Relaxed structures: Y2VIr3

One point defect at a time was put into Y2VIr3: V vacancy; Y-on-V antisite; Ir vacancy. The perfect cell has 24 atoms. Its lattice was held, and the atoms relaxed.

A neutral V vacancy in Y2VIr3 (R-3m), 24-atom cell, relaxed in r2SCAN:
{"group": "R-3m", "cell": {"a": 11.123, "c": 11.909}, "sites": [["Ir", "18g", 0, 0.251, 0.5], ["Ir", "18h", 0.0808, 0.1616, 0.1735], ["V", "9e", 0, 0.5, 0], ["Y", "6c", 0, 0, 0.3757], ["Y", "18h", 0.0045, 0.5023, 0.628]]}

A neutral V vacancy in Y2VIr3 (R-3m), 24-atom cell, relaxed in PBEsol:
{"group": "R-3m", "cell": {"a": 10.994, "c": 11.923}, "sites": [["Ir", "18g", 0, 0.2508, 0.5], ["Ir", "18h", 0.0809, 0.1618, 0.1724], ["V", "9e", 0, 0.5, 0], ["Y", "6c", 0, 0, 0.3757], ["Y", "18h", 0.0044, 0.5022, 0.6272]]}

A neutral Y-on-V antisite in Y2VIr3 (R-3m), 24-atom cell, relaxed in r2SCAN:
{"group": "R-3m", "cell": {"a": 11.123, "c": 11.909}, "sites": [["Ir", "18g", 0, 0.2498, 0.5], ["Ir", "18h", 0.0852, 0.1704, 0.1785], ["V", "9e", 0, 0.5, 0], ["Y", "3a", 0, 0, 0], ["Y", "6c", 0, 0, 0.3783], ["Y", "18h", 0.0064, 0.5032, 0.3726]]}

A neutral Y-on-V antisite in Y2VIr3 (R-3m), 24-atom cell, relaxed in PBEsol:
{"group": "R-3m", "cell": {"a": 10.994, "c": 11.923}, "sites": [["Ir", "18g", 0, 0.2499, 0.5], ["Ir", "18h", 0.085, 0.1699, 0.1783], ["V", "9e", 0, 0.5, 0], ["Y", "3a", 0, 0, 0], ["Y", "6c", 0, 0, 0.379], ["Y", "18h", 0.0062, 0.5031, 0.3734]]}

A neutral Ir vacancy in Y2VIr3 (R-3m), 24-atom cell, relaxed in r2SCAN:
{"group": "C2/m", "cell": {"a": 10.211, "b": 11.123, "c": 7.55, "beta": 97.24}, "sites": [["Ir", "2a", 0, 0, 0], ["Ir", "4f", 0.25, 0.25, 0.5], ["Ir", "8j", 0.1279, 0.1251, 0.7524], ["Ir", "8j", 0.128, 0.3763, 0.7488], ["V", "4h", 0, 0.2486, 0.5], ["V", "4i", 0.2442, 0, 0.0094], ["Y", "4i", 0.1163, 0.5, 0.3627], ["Y", "4i", 0.1227, 0, 0.378], ["Y", "8j", 0.1269, 0.247, 0.1257]]}

A neutral Ir vacancy in Y2VIr3 (R-3m), 24-atom cell, relaxed in PBEsol:
{"group": "C2/m", "cell": {"a": 10.172, "b": 10.994, "c": 7.489, "beta": 96.56}, "sites": [["Ir", "2a", 0, 0, 0], ["Ir", "4f", 0.25, 0.25, 0.5], ["Ir", "8j", 0.1276, 0.1251, 0.7524], ["Ir", "8j", 0.1279, 0.3763, 0.7488], ["V", "4h", 0, 0.2488, 0.5], ["V", "4i", 0.2455, 0, 0.0096], ["Y", "4i", 0.1174, 0.5, 0.3644], ["Y", "4i", 0.1233, 0, 0.3784], ["Y", "8j", 0.126, 0.2474, 0.1251]]}
